Relaxed structures: AgAl with Pd on 4 of 10 Ag sites and Zn on 5 of 10 Al sites

The cell and atoms relaxed within their starting symmetry. The learned potential PET-MAD chose the sites of any additives.

The crystal (Ag6Al5Pd4Zn5), relaxed in r2SCAN:
20
Lattice="4.9352 0.0161 0.0404 2.4908 7.2281 0.0432 1.7246 2.9209 8.7997" pbc="T T T"
Al 0.797 1.465 1.129
Zn 3.267 2.903 1.068
Al 3.312 5.813 1.148
Al 5.739 4.318 1.163
Al 5.796 7.206 1.188
Pd 4.981 2.914 3.095
Pd 7.427 7.25 3.125
Ag 2.48 1.438 3.286
Ag 2.517 4.332 3.288
Ag 4.927 5.781 3.367
Ag 1.687 2.913 5.572
Ag 6.654 5.85 5.593
Ag 6.688 8.728 5.57
Pd 4.178 4.359 5.745
Pd 4.179 7.261 5.744
Al 3.438 5.81 7.635
Zn 3.392 2.942 7.757
Zn 5.852 4.366 7.777
Zn 5.852 7.308 7.762
Zn 8.341 8.693 7.821
